Relaxed crystal structures

Cu3InO6 (R-3m), relaxed in r2SCAN:
{"group": "R-3m", "cell": {"a": 3.277, "c": 33.885}, "sites": [["Cu", "3a", 0, 0, 0], ["Cu", "6c", 0, 0, 0.254], ["In", "3b", 0, 0, 0.5], ["O", "6c", 0, 0, 0.0785], ["O", "6c", 0, 0, 0.198], ["O", "6c", 0, 0, 0.308]]}

Cu3InO6 (P-3m1), relaxed in r2SCAN:
{"group": "P-3m1", "cell": {"a": 6.165, "c": 3.5}, "sites": [["In", "1a", 0, 0, 0], ["Cu", "3e", 0.5, 0, 0], ["O", "6i", 0.1914, 0.8086, 0.2167]]}

Cu3InO6 (P-3m1), relaxed in r2SCAN:
{"group": "P-3m1", "cell": {"a": 5.974, "c": 3.555}, "sites": [["In", "1b", 0, 0, 0.5], ["Cu", "3e", 0.5, 0, 0], ["O", "6i", 0.1892, 0.8108, 0.2338]]}

Cu3InO6 (P21/c), relaxed in r2SCAN:
{"group": "P2_1/c", "cell": {"a": 11.321, "b": 3.351, "c": 5.673, "beta": 97.89}, "sites": [["Cu", "2a", 0, 0, 0], ["In", "2d", 0.5, 0.5, 0], ["Cu", "4e", 0.2395, 0.3448, 0.2725], ["O", "4e", 0.0778, 0.3347, 0.2356], ["O", "4e", 0.4053, 0.4563, 0.304], ["O", "4e", 0.2335, 0.9326, 0.0578]]}

Cu3InO6 (Ia-3), relaxed in r2SCAN:
{"group": "Ia-3", "cell": {"a": 9.535}, "sites": [["In", "8b", 0.25, 0.25, 0.25], ["Cu", "24d", 0.4604, 0, 0.25], ["O", "48e", 0.3789, 0.1656, 0.4116]]}

Cu3InO6 (R-3m), relaxed in r2SCAN:
{"group": "R-3m", "cell": {"a": 6.402, "c": 32.585}, "sites": [["In", "9e", 0.5, 0, 0], ["Cu", "9d", 0.5, 0, 0.5], ["Cu", "18h", 0.1651, 0.8349, 0.0907], ["O", "18h", 0.1801, 0.8199, 0.0368], ["O", "18h", 0.141, 0.859, 0.1468], ["O", "6c", 0, 0, 0.0805], ["O", "6c", 0, 0, 0.4335], ["O", "6c", 0, 0, 0.3001]]}

Cu3InO6 (P2/m), relaxed in r2SCAN:
{"group": "P2/m", "cell": {"a": 3.855, "b": 5.16, "c": 6.21, "beta": 107.41}, "sites": [["Cu", "1a", 0, 0, 0], ["Cu", "2n", 0.2207, 0.5, 0.3069], ["In", "1c", 0, 0, 0.5], ["O", "2l", 0.5, 0.2594, 0.5], ["O", "4o", 0.0951, 0.2408, 0.8117]]}

Cu3InO6 (P-1), relaxed in r2SCAN:
{"group": "P-1", "cell": {"a": 6.456, "b": 6.467, "c": 28.33, "alpha": 85.46, "beta": 85.42, "gamma": 60.09}, "sites": [["Cu", "2i", 0.0664, 0.0715, 0.7082], ["Cu", "2i", 0.0672, 0.5688, 0.7084], ["Cu", "2i", 0.1194, 0.1224, 0.1984], ["Cu", "2i", 0.1985, 0.1873, 0.895], ["Cu", "2i", 0.247, 0.2399, 0.383], ["Cu", "2i", 0.2478, 0.7456, 0.3827], ["Cu", "2i", 0.2596, 0.2543, 0.6172], ["Cu", "2i", 0.3121, 0.3034, 0.105], ["Cu", "2i", 0.3126, 0.8124, 0.105], ["Cu", "2i", 0.3791, 0.3793, 0.8028], ["Cu", "2i", 0.3799, 0.8781, 0.8016], ["Cu", "2i", 0.4326, 0.4342, 0.2915], ["In", "1a", 0, 0, 0], ["In", "1c", 0, 0.5, 0], ["In", "1d", 0.5, 0, 0], ["In", "1e", 0.5, 0.5, 0], ["In", "2i", 0.12, 0.6214, 0.1978], ["In", "2i", 0.2551, 0.757, 0.6152], ["O", "2i", 0.054, 0.1395, 0.6415], ["O", "2i", 0.0563, 0.557, 0.6408], ["O", "2i", 0.075, 0.0077, 0.7744], ["O", "2i", 0.0804, 0.5714, 0.7755], ["O", "2i", 0.1047, 0.6014, 0.2781], ["O", "2i", 0.1206, 0.0475, 0.4057], ["O", "2i", 0.1378, 0.6441, 0.1143], ["O", "2i", 0.1727, 0.1774, 0.9605], ["O", "2i", 0.1751, 0.6761, 0.9627], ["O", "2i", 0.1824, 0.6864, 0.4921], ["O", "2i", 0.2375, 0.7426, 0.6941], ["O", "2i", 0.2484, 0.1849, 0.8292], ["O", "2i", 0.2756, 0.7771, 0.5111], ["O", "2i", 0.3127, 0.2573, 0.1714], ["O", "2i", 0.3137, 0.8145, 0.171], ["O", "2i", 0.3224, 0.8226, 0.0396], ["O", "2i", 0.323, 0.3264, 0.0391], ["O", "2i", 0.3626, 0.4441, 0.3585], ["O", "2i", 0.3847, 0.0337, 0.2744], ["O", "2i", 0.4496, 0.9513, 0.5947], ["O", "2i", 0.4511, 0.3807, 0.5939], ["O", "2i", 0.4772, 0.9764, 0.099], ["O", "2i", 0.4784, 0.8393, 0.2992], ["O", "2i", 0.4966, 0.4266, 0.2251]]}

Cu3InO6 (C2/m), relaxed in r2SCAN:
{"group": "C2/m", "cell": {"a": 11.383, "b": 6.439, "c": 23.036, "beta": 108.59}, "sites": [["In", "2a", 0, 0, 0], ["In", "2b", 0, 0.5, 0], ["In", "4e", 0.25, 0.25, 0], ["In", "2c", 0, 0, 0.5], ["In", "4i", 0.501, 0, 0.2555], ["Cu", "2d", 0, 0.5, 0.5], ["Cu", "4f", 0.25, 0.25, 0.5], ["Cu", "4i", 0.251, 0, 0.1351], ["Cu", "8j", 0.0072, 0.2461, 0.135], ["Cu", "4i", -0.0007, 0, 0.2529], ["Cu", "8j", 0.2524, 0.2506, 0.2559], ["Cu", "4i", 0.7499, 0, 0.3776], ["Cu", "8j", 0.0007, 0.2479, 0.377], ["O", "4i", 0.1995, 0, 0.05], ["O", "8j", 0.9478, 0.2522, 0.0506], ["O", "4i", 0.6961, 0, 0.0477], ["O", "4i", 0.0832, 0, 0.1272], ["O", "4i", 0.4288, 0, 0.1467], ["O", "4i", 0.2915, 0, 0.2208], ["O", "8j", 0.0734, 0.2259, 0.2193], ["O", "4i", 0.7169, 0, 0.2921], ["O", "8j", 0.4275, 0.2837, 0.289], ["O", "4i", 0.5789, 0, 0.3592], ["O", "4i", 0.9209, 0, 0.3953], ["O", "4i", 0.7828, 0, 0.4633], ["O", "8j", 0.0747, 0.2763, 0.4643], ["O", "4i", 0.3373, 0, 0.4284], ["O", "4i", 0.1703, 0, 0.3276], ["O", "4i", 0.363, 0, 0.3776], ["O", "4i", 0.1423, 0, 0.3773]]}

Cu3InO6 (Cm), relaxed in r2SCAN:
{"group": "Cm", "cell": {"a": 11.278, "b": 6.478, "c": 16.069, "beta": 90.03}, "sites": [["In", "2a", 0, 0, 0], ["In", "2a", 0.4993, 0, -0.0038], ["In", "4b", 0.2502, 0.249, -0.0037], ["In", "2a", 0.3329, 0, 0.3456], ["Cu", "2a", 0.1635, 0, 0.1826], ["Cu", "4b", 0.9186, 0.2454, 0.183], ["Cu", "2a", 0.8338, 0, 0.3467], ["Cu", "4b", 0.0829, 0.2496, 0.3476], ["Cu", "2a", 0.5009, 0, 0.5107], ["Cu", "4b", 0.7486, 0.247, 0.5101], ["Cu", "2a", 0.1676, 0, 0.663], ["Cu", "4b", 0.9167, 0.2498, 0.663], ["Cu", "2a", 0.8363, 0, 0.8143], ["Cu", "4b", 0.0822, 0.2457, 0.8139], ["O", "2a", 0.1685, 0, 0.0666], ["O", "4b", 0.9154, 0.254, 0.0674], ["O", "2a", 0.8338, 0, 0.9294], ["O", "4b", 0.0833, 0.2502, 0.9289], ["O", "2a", 0.6663, 0, 0.0583], ["O", "2a", 0.3336, 0, 0.9314], ["O", "2a", -0.0005, 0, 0.172], ["O", "2a", 0, 0, 0.8259], ["O", "2a", 0.3343, 0, 0.1998], ["O", "2a", 0.3323, 0, 0.4863], ["O", "2a", 0.665, 0, 0.5318], ["O", "2a", 0.6672, 0, 0.8061], ["O", "2a", 0.1477, 0, 0.2997], ["O", "4b", 0.927, 0.2197, 0.2996], ["O", "2a", 0.521, 0, 0.3959], ["O", "4b", 0.2384, 0.2864, 0.3944], ["O", "2a", 0.4704, 0, 0.6236], ["O", "4b", 0.764, 0.2921, 0.6241], ["O", "2a", 0.8569, 0, 0.701], ["O", "4b", 0.0721, 0.2142, 0.7], ["O", "2a", 0.9538, 0, 0.5225], ["O", "2a", 0.0469, 0, 0.4776], ["O", "2a", 0.7205, 0, 0.2085], ["O", "2a", 0.617, 0, 0.2352]]}

Cu3InO6 (P21/c), relaxed in r2SCAN:
{"group": "P2_1/c", "cell": {"a": 3.359, "b": 10.398, "c": 11.835, "beta": 94.15}, "sites": [["Cu", "2a", 0, 0, 0], ["Cu", "2c", 0, 0, 0.5], ["Cu", "4e", 0.0408, 0.2297, 0.1301], ["Cu", "4e", 0.2117, 0.0213, 0.7394], ["In", "4e", 0.4462, 0.7443, 0.1158], ["O", "4e", 0.002, 0.1397, 0.2585], ["O", "4e", 0.0468, 0.0943, 0.8706], ["O", "4e", 0.0797, 0.1764, 0.4991], ["O", "4e", 0.3188, 0.6293, 0.4537], ["O", "4e", 0.4034, 0.5295, 0.1079], ["O", "4e", 0.4254, 0.178, 0.7136]]}

Cu3GaO6 (P21/c), relaxed in r2SCAN:
{"group": "P2_1/c", "cell": {"a": 3.976, "b": 10.011, "c": 11.792, "beta": 108.11}, "sites": [["Cu", "2a", 0, 0, 0], ["Cu", "2c", 0, 0, 0.5], ["Cu", "4e", 0.077, 0.2416, 0.1274], ["Cu", "4e", 0.2245, 0.0063, 0.7569], ["Ga", "4e", 0.1899, 0.7512, 0.134], ["O", "4e", -0.0365, 0.1583, 0.246], ["O", "4e", 0.0517, 0.0779, 0.8687], ["O", "4e", 0.1762, 0.1687, 0.5079], ["O", "4e", 0.2453, 0.6505, 0.4901], ["O", "4e", 0.3528, 0.56, 0.1312], ["O", "4e", 0.4131, 0.1688, 0.7428]]}

Cu3GaO6 (P-3m1), relaxed in r2SCAN:
{"group": "P-3m1", "cell": {"a": 5.67, "c": 3.661}, "sites": [["Ga", "1b", 0, 0, 0.5], ["Cu", "3e", 0.5, 0, 0], ["O", "6i", 0.1809, 0.8191, 0.2519]]}
